Relaxed structures from a DFT study of self-trapped holes (a peroxide at charge +2) in amorphous InGaZnO4 of low density (4.75 g/cm³)

They can include metastable forms and reference structures, such as a clean host or a free molecule. Learned potentials proposed many of the starting structures, and made any amorphous part.

A periodic cell (24 Ga, 24 In, 96 O and 24 Zn atoms, charge +2), relaxed in r2SCAN:
168
Lattice="13.8357 0 0 0 13.8357 0 0 0 13.8357" pbc="T T T"
O 7.026 5.409 0.249
O 13.354 10.217 0.154
O 5.305 11.41 0.254
In 12.987 5.913 0.359
O 11.893 7.817 0.403
O 2.909 9.422 0.375
In 2.864 7.322 0.457
Zn 1.408 10.715 0.522
O 10.313 11.207 0.457
Zn 8.818 4.524 0.868
O 1.027 6.499 0.946
Ga 8.766 10.243 0.975
O 9.607 6.213 1.119
Zn 7.751 7.178 1.109
In 11.649 9.864 1.29
O 8.719 2.784 1.532
Zn 8.103 13.366 1.629
Zn 5.778 5.233 1.688
O 4.128 6.525 1.802
O 7.683 11.376 1.921
Ga 5.865 11.747 1.97
O 6.153 13.552 2.155
O 12.241 5.437 2.291
O 9.828 9.274 2.269
Zn 10.693 6.801 2.476
O 1.361 10.867 2.49
O 6.923 6.564 2.655
Zn 0.999 6.468 2.828
O 4.771 4.277 3.056
O 8.872 0.403 3.183
Ga 8.511 2.247 3.232
O 12.208 10.456 3.205
O 4.67 11.182 3.19
O 13.226 5.454 3.401
Ga 0.085 9.979 3.498
Ga 2.885 11.01 3.518
O 6.718 2.259 3.598
Ga 4.035 5.909 3.555
O 0.378 8.175 3.658
Ga 6.029 0.555 3.75
O 11.112 7.574 4.086
O 2.344 6.283 4.209
In 10.429 9.813 4.237
O 4.481 1.288 4.369
Ga 5.173 3.093 4.436
Ga 6.816 7.022 4.4
O 3.152 9.377 4.356
O 6.573 8.818 4.611
O 9.264 3.088 4.74
Zn 12.835 7.012 4.66
Ga 8.718 13.252 4.724
Zn 4.954 9.8 4.765
O 9.028 11.457 4.779
O 2.417 12.283 4.799
O 5.13 6.408 4.958
O 8.29 6.077 5.184
O 6.918 13.524 5.195
Zn 3.313 0.094 5.283
In 1.779 8.282 5.406
O 0.393 10.162 5.378
O 1.752 1.305 5.528
O 12.505 2.168 5.628
O 3.708 3.733 5.611
Zn 9.93 7.009 5.566
O 9.191 8.843 5.646
O 13.42 13.063 5.621
Ga 8.176 4.294 5.66
In 7.623 10.202 5.736
O 10.063 0.139 5.763
Zn 10.51 2.04 5.812
O 6.405 3.847 5.788
Zn 1.849 5.383 5.806
Ga 1.013 11.855 5.877
Ga 0.029 0.996 5.99
O 0.309 6.795 6.137
O 5.785 11.025 6.138
O 11.296 10.593 6.16
In 11.455 12.593 6.264
Zn 13.025 3.83 6.391
Ga 2.505 2.661 6.49
In 5.019 5.144 6.726
O 11.505 7.919 6.66
Zn 12.812 9.539 6.653
Ga 5.968 12.77 6.666
O 1.083 3.921 6.851
O 4.38 13.607 6.939
O 11.689 5.033 6.981
O 3.056 5.81 7.333
O 2.534 8.88 7.258
O 8.757 4.311 7.461
In 9.976 9.089 7.609
O 5.636 6.944 7.746
O 1.187 11.709 7.67
O 10.575 2.387 7.822
In 12.752 6.767 7.827
O 0.04 1.137 7.894
O 7.92 9.85 7.909
O 3.014 2.012 8.111
Zn 12.028 1.371 8.154
Ga 10.527 4.184 8.164
O 7.081 12.869 8.167
O 11.796 13.256 8.233
O 8.974 7.331 8.315
In 3.735 7.622 8.298
O 13.479 9.025 8.401
O 5.354 3.949 8.537
Zn 1.433 9.92 8.483
In 7.052 8.057 8.685
In 7.364 3.669 8.829
In 1.703 5.004 8.771
In 0.277 13.152 8.863
In 3.642 13.79 8.851
O 10.787 10.229 9.13
O 13.625 5.45 9.194
Zn 7.862 11.272 9.162
Ga 4.011 2.962 9.318
O 3.865 11.664 9.295
O 11.622 7.458 9.598
Ga 7.724 13.833 9.591
O 7.461 1.803 9.757
O 2.438 6.812 9.762
O 4.968 8.592 9.846
Ga 12.23 9.225 9.795
O 10.762 4.75 9.906
In 11.118 12.163 9.856
O 1.966 13.479 10.037
In 9.381 6.478 10.124
Ga 4.909 10.449 10.108
O 13.263 11.788 10.127
O 9.056 12.636 10.086
O 4.572 1.451 10.201
O 2.868 4.08 10.22
O 7.876 4.98 10.311
O 1.867 9.643 10.405
O 6.661 10.729 10.582
O 7.492 7.852 10.806
In 12.498 6.01 10.869
In 2.349 11.654 10.994
Ga 1.763 7.933 11.083
Ga 6.116 1.547 11.163
Zn 3.509 5.614 11.163
O 6.601 13.614 11.153
Ga 5.656 7.593 11.395
O 5.368 5.816 11.522
O 12.201 9.719 11.534
O 0.151 7.32 11.783
O 4.229 10.984 11.811
O 10.363 6.483 11.914
O 11.401 12.739 11.869
Zn 10.528 4.448 12.119
Zn 7.637 9.31 12.137
In 7.042 4.606 12.174
In 13.101 11.538 12.227
O 3.049 7.22 12.258
In 6.301 11.999 12.334
O 6.499 2.599 12.547
O 12.414 4.794 12.584
O 1.268 11.811 12.747
O 8.992 3.714 12.827
Zn 13.068 8.616 12.838
O 5.701 8.746 12.819
In 9.623 12.499 12.796
O 8.083 11.067 12.878
Ga 4.412 9.95 13.36
Zn 10.078 7.472 13.48
Zn 8.246 2.02 13.575
O 8.46 0.112 13.669
O 8.483 8.602 13.834

A periodic cell (24 Ga, 24 In, 96 O and 24 Zn atoms, charge +2), relaxed in HSE06:
168
Lattice="13.8357 0 0 0 13.8357 0 0 0 13.8357" pbc="T T T"
O 8.483 8.608 0.016
O 13.332 10.241 0.137
O 5.312 11.43 0.219
O 7.021 5.394 0.255
In 13.019 5.926 0.34
O 11.902 7.817 0.398
O 2.909 9.428 0.359
In 2.864 7.336 0.461
Zn 1.395 10.727 0.514
O 10.307 11.193 0.48
Zn 8.822 4.524 0.862
O 1.04 6.503 0.948
Ga 8.771 10.228 1.005
O 9.591 6.222 1.139
Zn 7.748 7.165 1.121
In 11.654 9.864 1.294
O 8.744 2.791 1.549
Zn 8.104 13.365 1.643
Zn 5.751 5.242 1.686
O 4.091 6.517 1.813
O 7.666 11.371 1.895
Ga 5.853 11.758 1.942
O 6.152 13.551 2.162
O 12.276 5.434 2.262
O 9.841 9.283 2.288
Zn 10.725 6.766 2.478
O 1.358 10.861 2.488
O 6.881 6.579 2.658
Zn 1.015 6.458 2.834
O 4.753 4.273 3.062
O 4.655 11.158 3.139
O 8.864 0.407 3.199
Ga 8.515 2.251 3.24
O 12.216 10.432 3.199
O 13.223 5.452 3.362
Ga 0.092 9.975 3.502
Ga 2.879 11.017 3.515
O 6.72 2.271 3.595
Ga 4.027 5.9 3.569
Ga 6.039 0.57 3.746
O 0.395 8.175 3.663
O 11.12 7.558 4.088
O 2.345 6.282 4.231
In 10.431 9.828 4.242
O 4.488 1.291 4.362
Ga 5.167 3.095 4.439
Ga 6.801 7.006 4.407
O 3.144 9.403 4.378
Zn 12.849 7.007 4.647
O 6.571 8.799 4.638
O 9.258 3.09 4.75
Zn 4.964 9.812 4.737
Ga 8.715 13.249 4.733
O 9.003 11.451 4.768
O 2.405 12.294 4.784
O 5.125 6.388 4.971
O 8.282 6.069 5.183
O 6.919 13.545 5.196
Zn 3.299 0.112 5.273
In 1.779 8.292 5.406
O 0.394 10.165 5.376
O 1.745 1.322 5.544
Zn 9.92 7.02 5.543
O 12.514 2.174 5.613
O 3.712 3.727 5.63
O 13.422 13.07 5.619
Ga 8.169 4.289 5.673
O 9.206 8.857 5.653
In 7.623 10.19 5.733
O 10.074 0.125 5.755
Zn 10.522 2.032 5.802
O 6.4 3.851 5.79
Zn 1.849 5.398 5.84
Ga 1.011 11.858 5.868
Ga 0.024 1 5.991
O 0.306 6.807 6.139
O 11.305 10.612 6.124
O 5.803 11.044 6.102
In 11.469 12.597 6.261
Zn 13.029 3.817 6.412
Ga 2.501 2.669 6.51
Ga 5.957 12.782 6.649
In 5.018 5.131 6.739
O 11.495 7.924 6.68
Zn 12.796 9.545 6.654
O 1.087 3.925 6.88
O 4.361 13.594 6.934
O 11.702 5.03 7.008
O 2.534 8.844 7.264
O 3.063 5.789 7.364
O 8.749 4.303 7.476
In 9.961 9.065 7.621
O 1.173 11.708 7.66
O 10.594 2.397 7.812
In 12.752 6.769 7.824
O 5.632 6.931 7.768
O 0.017 1.122 7.893
O 7.904 9.828 7.9
O 3.026 2.006 8.118
Zn 11.999 1.332 8.191
Ga 10.526 4.182 8.168
O 7.04 12.886 8.162
O 11.779 13.235 8.227
In 3.735 7.603 8.306
O 8.964 7.332 8.352
O 13.48 9.03 8.394
O 5.364 3.934 8.544
Zn 1.44 9.914 8.475
In 7.044 8.05 8.693
In 7.364 3.672 8.846
In 1.709 5.002 8.799
In 3.653 13.785 8.849
In 0.294 13.155 8.857
O 10.801 10.222 9.099
Zn 7.83 11.281 9.126
O 13.641 5.477 9.199
Ga 4.018 2.951 9.326
O 3.861 11.665 9.297
Ga 7.732 0.002 9.568
O 11.639 7.451 9.6
O 7.464 1.803 9.745
O 2.453 6.806 9.78
O 4.958 8.587 9.847
Ga 12.231 9.218 9.778
In 11.108 12.148 9.849
O 10.758 4.747 9.911
O 9.062 12.635 9.991
O 1.979 13.47 10.024
In 9.368 6.462 10.139
Ga 4.891 10.44 10.104
O 13.249 11.843 10.131
O 4.589 1.437 10.199
O 2.879 4.072 10.226
O 7.873 4.968 10.334
O 1.87 9.646 10.407
O 6.64 10.734 10.557
O 7.479 7.859 10.804
In 12.511 6.021 10.866
In 2.35 11.659 10.992
Ga 1.768 7.935 11.086
Ga 6.132 1.537 11.159
Zn 3.513 5.604 11.19
O 6.645 13.617 11.161
Ga 5.657 7.597 11.394
O 5.373 5.824 11.544
O 12.215 9.746 11.502
O 0.148 7.338 11.782
O 4.22 10.987 11.802
O 10.357 6.486 11.909
O 11.374 12.715 11.864
Zn 10.539 4.44 12.079
In 7.037 4.598 12.19
Zn 7.64 9.306 12.156
In 13.099 11.556 12.211
O 3.029 7.21 12.275
In 6.311 11.986 12.298
O 6.515 2.595 12.536
O 12.429 4.819 12.576
O 1.256 11.82 12.73
O 9.008 3.723 12.83
Zn 13.042 8.638 12.819
O 5.69 8.758 12.809
O 8.096 11.084 12.84
In 9.639 12.493 12.846
Ga 4.409 9.967 13.351
Zn 10.078 7.454 13.493
Zn 8.283 2.027 13.586
O 8.52 0.125 13.7

A periodic cell (24 Ga, 24 In, 96 O and 24 Zn atoms), relaxed in r2SCAN:
168
Lattice="13.8357 0 0 0 13.8357 0 0 0 13.8357" pbc="T T T"
O 8.546 8.561 0.163
O 5.305 11.47 0.225
O 7.07 5.383 0.312
O 13.302 10.268 0.284
In 2.874 7.344 0.395
O 11.798 7.93 0.62
Zn 1.401 10.555 0.573
O 10.232 11.24 0.641
O 3.058 9.527 0.674
O 0.854 7.511 0.773
Zn 8.829 4.49 0.901
Ga 8.717 10.215 1.124
O 9.771 6.089 1.196
Zn 7.995 7.104 1.322
In 11.575 9.856 1.405
O 8.743 2.732 1.541
Zn 5.704 5.348 1.664
Zn 8.063 13.381 1.657
O 13.27 5.421 1.787
O 4.136 6.624 1.813
Zn 11.555 6.313 1.974
O 7.61 11.403 1.964
Ga 5.794 11.785 1.958
O 6.104 13.591 2.161
O 9.735 9.372 2.513
Zn 0.618 6.728 2.598
O 1.284 10.873 2.555
O 6.903 6.549 2.698
O 4.668 4.311 3.014
O 8.804 0.402 3.246
Ga 8.46 2.253 3.243
O 4.629 11.244 3.227
O 12.157 10.562 3.288
Ga 3.824 5.906 3.486
Ga 2.842 10.997 3.508
O 6.657 2.302 3.569
Ga 0.016 10.029 3.578
Ga 5.965 0.601 3.747
O 11.242 6.741 3.834
O 0.164 8.201 3.791
O 2.1 6.253 4.052
In 10.366 10.154 4.336
O 4.412 1.335 4.355
Ga 5.09 3.147 4.391
Ga 6.577 6.991 4.412
O 3.117 9.377 4.369
O 9.204 3.12 4.743
Zn 9.646 7.007 4.707
O 6.496 8.79 4.652
Zn 4.912 9.853 4.795
O 2.395 12.305 4.79
Ga 8.62 13.322 4.829
O 4.894 6.412 4.942
Zn 12.659 7.17 4.945
O 8.875 11.524 4.966
O 8.065 6.102 5.197
O 6.821 13.604 5.229
Zn 3.289 0.108 5.286
In 1.751 8.243 5.394
O 0.4 10.213 5.432
O 9.318 8.772 5.549
O 1.724 1.308 5.569
O 3.624 3.769 5.599
O 12.503 2.231 5.675
O 6.313 3.874 5.74
Ga 8.089 4.314 5.655
O 13.385 13.126 5.671
O 9.998 0.231 5.818
Zn 10.493 2.135 5.843
Zn 1.853 5.363 5.767
In 7.616 10.038 5.839
Ga 0.995 11.92 5.881
Ga 0.005 1.046 6.065
O 0.353 6.744 6.159
O 11.298 10.752 6.199
O 5.802 10.983 6.168
In 11.421 12.737 6.37
Ga 2.487 2.663 6.527
O 11.749 8.06 6.536
Zn 13.041 3.851 6.553
In 4.974 5.151 6.744
Ga 5.93 12.733 6.665
Zn 12.817 9.73 6.773
O 1.099 3.917 6.913
O 4.333 13.55 6.934
O 11.726 5.112 6.998
O 2.563 8.835 7.248
O 8.694 4.274 7.432
O 3.027 5.813 7.354
In 10.025 8.763 7.611
O 1.175 11.765 7.677
O 10.604 2.491 7.822
In 12.835 6.823 7.848
O 5.64 6.932 7.76
O 7.989 9.661 7.92
O 0.01 1.151 7.971
O 3.047 1.956 8.106
Ga 10.483 4.313 8.118
O 7.069 12.807 8.134
Zn 12.002 1.44 8.258
O 8.975 7.124 8.354
In 3.731 7.588 8.361
O 13.543 9.04 8.438
Zn 1.489 9.95 8.424
O 11.767 13.32 8.353
O 5.356 3.894 8.517
In 7.369 3.641 8.868
In 1.756 5.022 8.862
In 7.072 7.904 8.874
In 0.231 13.139 8.932
In 3.609 13.743 8.854
O 10.844 10.107 9.084
Zn 7.896 11.167 9.076
O 13.661 5.461 9.199
Ga 4.033 2.906 9.328
O 3.829 11.621 9.273
O 11.644 7.46 9.548
Ga 7.713 13.751 9.568
O 7.479 1.737 9.717
O 10.723 4.804 9.852
O 2.529 6.75 9.91
O 4.984 8.549 9.891
Ga 12.306 9.194 9.86
In 11.086 12.044 9.864
O 9.053 12.549 9.979
Ga 4.904 10.422 10.084
O 13.223 11.712 10.148
O 1.947 13.445 10.073
O 4.61 1.388 10.202
O 2.857 3.952 10.249
O 7.751 4.986 10.349
In 9.364 6.426 10.278
O 1.854 9.645 10.321
O 6.65 10.735 10.479
In 12.453 5.984 10.847
O 7.77 7.814 10.855
In 2.345 11.6 11.01
Ga 1.769 7.963 11.078
Ga 6.168 1.511 11.154
O 6.673 13.583 11.181
Ga 4.999 7.623 11.612
O 12.42 9.475 11.64
Zn 3.266 5.181 11.686
O 5.134 5.809 11.716
O 0.236 7.193 11.837
O 4.247 10.96 11.797
O 11.35 12.531 11.9
O 10.516 6.431 12.004
In 6.957 4.686 12.221
O 3.249 7.99 12.239
Zn 7.649 9.102 12.259
In 13.097 11.365 12.271
In 6.334 11.894 12.278
O 6.554 2.613 12.504
Zn 10.729 4.462 12.521
O 12.625 4.676 12.477
O 9.069 3.73 12.842
O 5.741 8.786 12.839
O 1.275 11.669 12.757
O 8.086 10.959 12.874
In 9.6 12.412 12.892
Zn 13.26 8.423 13.212
O 2.286 5.418 13.28
Ga 4.392 9.966 13.397
Zn 8.305 2.03 13.541
Zn 10.161 7.436 13.562
O 8.504 0.114 13.708
In 0.258 5.57 13.688

A periodic cell (24 Ga, 24 In, 96 O and 24 Zn atoms, charge +1, net moment 1 μB), relaxed in r2SCAN:
168
Lattice="13.8357 0 0 0 13.8357 0 0 0 13.8357" pbc="T T T"
O 8.569 8.59 0.138
O 13.279 10.212 0.225
O 5.269 11.441 0.237
O 7.005 5.263 0.278
In 2.939 7.304 0.388
O 11.758 7.911 0.556
O 2.985 9.484 0.647
Zn 1.363 10.579 0.562
O 10.227 11.286 0.65
Zn 8.72 4.606 0.925
O 0.877 7.369 0.871
Ga 8.653 10.299 0.971
O 9.792 6.142 1.267
In 11.523 9.841 1.327
O 8.787 2.811 1.555
Zn 8.032 13.401 1.646
Zn 5.816 5.539 1.676
O 13.344 5.547 1.732
O 4.182 6.696 1.863
Zn 8.522 7.568 1.929
O 7.594 11.419 1.947
Zn 11.578 6.43 1.957
Ga 5.773 11.783 1.964
O 6.076 13.587 2.167
O 9.607 9.266 2.446
O 1.25 10.851 2.542
Zn 0.801 6.701 2.688
O 7.062 6.701 2.706
O 4.783 4.366 3.015
O 8.8 0.405 3.227
Ga 8.475 2.263 3.226
O 12.095 10.433 3.231
O 4.603 11.205 3.21
Ga 3.884 5.897 3.508
Ga 2.815 10.982 3.502
O 6.676 2.293 3.575
Ga 13.817 9.997 3.557
Ga 5.967 0.603 3.754
O 11.255 6.764 3.828
O 0.183 8.176 3.792
O 2.141 6.203 4.046
In 10.308 10.09 4.294
O 4.417 1.35 4.361
Ga 5.114 3.156 4.376
Ga 6.621 6.998 4.439
O 3.096 9.368 4.377
O 9.213 3.111 4.743
O 6.494 8.793 4.685
Zn 9.704 6.933 4.826
Zn 4.902 9.845 4.792
O 2.381 12.305 4.764
Ga 8.616 13.304 4.797
Zn 12.68 7.179 4.944
O 8.853 11.495 4.907
O 4.936 6.418 4.961
O 8.085 6.069 5.233
O 6.822 13.584 5.224
Zn 3.288 0.106 5.268
O 0.374 10.214 5.404
O 1.721 1.309 5.54
In 1.734 8.289 5.451
O 12.502 2.227 5.639
O 3.613 3.789 5.577
O 9.296 8.739 5.554
O 13.377 13.122 5.642
Ga 8.085 4.273 5.664
O 9.987 0.208 5.798
Zn 10.495 2.109 5.823
O 6.311 3.846 5.762
Zn 1.876 5.354 5.775
In 7.604 10.049 5.859
Ga 0.982 11.921 5.857
Ga 0.003 1.042 6.034
O 11.288 10.741 6.114
O 0.375 6.747 6.154
O 5.783 10.978 6.173
In 11.415 12.719 6.337
Ga 2.491 2.658 6.501
Zn 13.031 3.835 6.54
O 11.729 8.037 6.519
Zn 12.776 9.734 6.748
Ga 5.926 12.726 6.663
In 4.978 5.136 6.754
O 1.092 3.91 6.906
O 4.326 13.54 6.921
O 11.724 5.112 6.978
O 2.571 8.846 7.286
O 8.684 4.253 7.441
O 3.024 5.806 7.365
In 10.007 8.732 7.62
O 1.174 11.769 7.652
O 10.61 2.486 7.799
In 12.84 6.82 7.831
O 5.625 6.914 7.773
O 0.005 1.144 7.942
O 7.982 9.646 7.931
O 3.036 1.944 8.082
Ga 10.476 4.303 8.094
O 7.067 12.768 8.137
Zn 11.999 1.427 8.235
O 11.756 13.308 8.322
O 8.957 7.105 8.372
In 3.721 7.566 8.379
O 13.546 9.055 8.39
Zn 1.488 9.975 8.435
O 5.338 3.875 8.519
In 1.738 4.989 8.845
In 3.592 13.73 8.836
In 7.349 3.586 8.851
In 7.051 7.896 8.869
In 0.221 13.137 8.904
O 10.847 10.128 9.014
Zn 7.883 11.141 9.102
O 13.655 5.467 9.2
Ga 4.018 2.878 9.318
O 3.804 11.605 9.273
O 11.655 7.479 9.515
Ga 7.695 13.718 9.573
O 7.462 1.697 9.712
O 10.713 4.804 9.825
Ga 12.303 9.22 9.796
In 11.07 12.051 9.842
O 2.508 6.721 9.934
O 4.962 8.552 9.887
O 9.036 12.524 10.021
Ga 4.891 10.422 10.085
O 13.208 11.706 10.117
O 1.928 13.44 10.059
O 4.596 1.362 10.189
O 2.833 3.923 10.233
O 7.721 4.921 10.342
In 9.288 6.361 10.29
O 1.793 9.65 10.347
O 6.638 10.703 10.508
In 12.384 5.96 10.796
O 7.702 7.77 10.866
In 2.33 11.611 11.012
Ga 1.78 7.967 11.086
Ga 6.151 1.473 11.156
O 6.645 13.541 11.179
Zn 3.288 5.204 11.602
Ga 5.032 7.626 11.601
O 12.346 9.518 11.576
O 5.135 5.816 11.669
O 4.216 10.953 11.8
O 0.23 7.2 11.874
O 11.345 12.547 11.881
O 10.504 6.411 11.979
In 6.91 4.637 12.208
O 3.26 7.985 12.239
In 13.087 11.389 12.235
Zn 7.622 9.063 12.279
In 6.301 11.872 12.295
O 6.561 2.564 12.497
O 12.625 4.685 12.466
Zn 10.733 4.447 12.562
O 5.718 8.796 12.847
O 1.248 11.692 12.76
O 9.07 3.769 12.863
O 8.084 10.979 12.9
In 9.593 12.473 12.868
Zn 13.108 8.452 13.067
O 2.34 5.425 13.241
Ga 4.347 9.948 13.394
In 0.319 5.593 13.521
Zn 10.055 7.388 13.519
Zn 8.315 2.082 13.58
O 8.506 0.151 13.712

A periodic cell (24 Ga, 24 In, 96 O and 24 Zn atoms, charge +1, net moment 1 μB), relaxed in HSE06:
168
Lattice="13.8357 0 0 0 13.8357 0 0 0 13.8357" pbc="T T T"
O 8.571 8.6 0.127
O 13.267 10.229 0.204
O 5.279 11.443 0.22
O 6.996 5.241 0.276
In 2.911 7.293 0.387
O 11.751 7.93 0.56
O 2.962 9.472 0.601
Zn 1.354 10.606 0.554
O 10.224 11.285 0.672
Zn 8.72 4.6 0.919
O 0.855 7.292 0.88
Ga 8.655 10.293 0.978
O 9.781 6.15 1.258
In 11.529 9.852 1.321
O 8.805 2.813 1.573
Zn 5.8 5.54 1.669
O 13.35 5.535 1.714
Zn 8.033 13.393 1.662
O 4.144 6.676 1.858
Zn 8.493 7.56 1.897
O 7.581 11.409 1.933
Zn 11.55 6.456 1.982
Ga 5.765 11.786 1.952
O 6.074 13.58 2.178
O 9.603 9.27 2.446
O 1.248 10.847 2.545
Zn 0.838 6.698 2.717
O 7.032 6.721 2.698
O 4.776 4.354 3.017
O 8.794 0.405 3.24
Ga 8.48 2.264 3.235
O 12.092 10.403 3.225
O 4.588 11.181 3.176
Ga 3.885 5.882 3.513
Ga 2.807 10.99 3.512
O 6.682 2.295 3.581
Ga 13.818 9.996 3.559
Ga 5.975 0.611 3.755
O 0.195 8.179 3.805
O 11.271 6.714 3.86
O 2.152 6.179 4.064
In 10.295 10.109 4.281
O 4.424 1.349 4.356
Ga 5.114 3.155 4.38
Ga 6.622 6.986 4.439
O 3.086 9.387 4.401
O 6.494 8.775 4.716
O 9.211 3.11 4.751
Zn 4.912 9.847 4.771
O 2.369 12.316 4.761
Ga 8.616 13.305 4.808
Zn 9.72 6.941 4.856
O 8.84 11.493 4.902
O 4.946 6.397 4.961
Zn 12.688 7.199 4.957
O 8.095 6.057 5.212
O 6.825 13.596 5.229
Zn 3.278 0.122 5.271
O 0.368 10.225 5.402
In 1.727 8.323 5.475
O 1.717 1.323 5.561
O 12.52 2.242 5.611
O 3.627 3.779 5.597
O 9.311 8.756 5.556
O 13.375 13.135 5.641
Ga 8.087 4.27 5.673
O 10 0.201 5.79
Zn 10.517 2.107 5.804
O 6.314 3.853 5.761
Zn 1.884 5.367 5.801
In 7.604 10.045 5.855
Ga 0.975 11.931 5.856
Ga 13.833 1.052 6.037
O 11.296 10.763 6.077
O 5.8 10.994 6.145
O 0.391 6.778 6.173
In 11.425 12.726 6.334
Ga 2.488 2.67 6.517
Zn 13.034 3.835 6.538
O 11.726 8.04 6.538
Ga 5.919 12.734 6.656
In 4.986 5.129 6.759
Zn 12.761 9.747 6.752
O 1.097 3.921 6.923
O 4.314 13.528 6.927
O 11.739 5.122 6.994
O 2.581 8.847 7.299
O 3.045 5.794 7.382
O 8.684 4.248 7.454
In 10 8.733 7.621
O 1.15 11.77 7.649
O 10.644 2.506 7.776
In 12.85 6.826 7.834
O 5.63 6.906 7.793
O 13.81 1.131 7.943
O 7.972 9.637 7.921
O 3.047 1.943 8.086
Ga 10.482 4.31 8.091
O 7.035 12.78 8.141
Zn 11.963 1.389 8.279
O 11.729 13.289 8.317
O 8.969 7.113 8.383
In 3.73 7.563 8.372
O 13.544 9.07 8.388
Zn 1.492 9.977 8.449
O 5.361 3.863 8.52
In 3.605 13.729 8.843
In 7.361 3.589 8.87
In 1.749 5.007 8.861
In 7.061 7.889 8.864
In 0.235 13.146 8.905
O 10.856 10.124 8.995
Zn 7.852 11.145 9.084
O 13.669 5.479 9.198
Ga 4.031 2.875 9.313
O 3.807 11.614 9.294
O 11.68 7.472 9.52
Ga 7.699 13.72 9.564
O 7.466 1.696 9.711
O 10.712 4.805 9.824
Ga 12.301 9.213 9.786
In 11.062 12.041 9.841
O 2.486 6.757 9.895
O 4.948 8.548 9.894
O 9.039 12.522 9.956
O 1.94 13.436 10.049
Ga 4.875 10.412 10.1
O 13.192 11.763 10.126
O 4.607 1.359 10.186
O 2.854 3.934 10.223
In 9.286 6.356 10.293
O 7.736 4.907 10.366
O 1.783 9.669 10.371
O 6.622 10.707 10.506
In 12.389 5.948 10.781
O 7.729 7.785 10.841
In 2.335 11.626 11.027
Ga 1.771 7.97 11.076
Ga 6.159 1.462 11.156
O 6.667 13.539 11.185
Zn 3.317 5.149 11.646
Ga 4.999 7.614 11.597
O 12.358 9.544 11.554
O 5.145 5.807 11.67
O 4.207 10.952 11.807
O 0.227 7.201 11.877
O 11.32 12.527 11.88
O 10.51 6.403 11.968
In 6.907 4.618 12.218
O 3.238 7.928 12.237
In 13.086 11.407 12.224
Zn 7.609 9.056 12.277
In 6.312 11.867 12.284
O 12.643 4.674 12.438
O 6.559 2.558 12.491
Zn 10.74 4.431 12.524
O 5.698 8.79 12.829
O 1.234 11.73 12.752
O 9.085 3.752 12.869
O 8.093 10.994 12.892
In 9.605 12.472 12.908
Zn 13.08 8.46 13.045
O 2.339 5.388 13.253
Ga 4.349 9.953 13.398
In 0.331 5.569 13.485
Zn 10.063 7.377 13.519
Zn 8.339 2.077 13.597
O 8.538 0.149 13.736
